Relaxed crystal structures

K2TeI6 (P21/c), relaxed in r2SCAN+rVV10:
{"group": "P2_1/c", "cell": {"a": 7.889, "b": 8.269, "c": 13.759, "beta": 124.45}, "sites": [["K", "4e", 0.2818, 0.0854, 0.7532], ["Te", "2a", 0, 0, 0], ["I", "4e", 0.1636, 0.0047, 0.2533], ["I", "4e", 0.2307, 0.6976, 0.0382], ["I", "4e", 0.3529, 0.1968, 0.0466]]}

Ba2CaI6 (P21/c), relaxed in r2SCAN+rVV10:
{"group": "P2_1/c", "cell": {"a": 7.578, "b": 9.016, "c": 13.283, "beta": 123.74}, "sites": [["Ba", "4e", 0.2905, 0.1136, 0.7463], ["Ca", "2a", 0, 0, 0], ["I", "4e", 0.1477, 0.0291, 0.2656], ["I", "4e", 0.214, 0.6888, 0.0563], ["I", "4e", 0.4007, 0.1732, 0.059]]}

KI (Fm-3m), relaxed in r2SCAN+rVV10:
{"group": "Fm-3m", "cell": {"a": 7.005}, "sites": [["K", "4a", 0, 0, 0], ["I", "4b", 0.5, 0.5, 0.5]]}

Ba2CaI6 (P21/c), relaxed in r2SCAN:
{"group": "P2_1/c", "cell": {"a": 7.759, "b": 9.049, "c": 13.502, "beta": 123.92}, "sites": [["Ba", "4e", 0.2885, 0.1124, 0.7469], ["Ca", "2a", 0, 0, 0], ["I", "4e", 0.1375, 0.0325, 0.2616], ["I", "4e", 0.2179, 0.6901, 0.058], ["I", "4e", 0.3953, 0.1719, 0.0605]]}

KI (Fm-3m), relaxed in r2SCAN:
{"group": "Fm-3m", "cell": {"a": 7.092}, "sites": [["K", "4a", 0, 0, 0], ["I", "4b", 0.5, 0.5, 0.5]]}
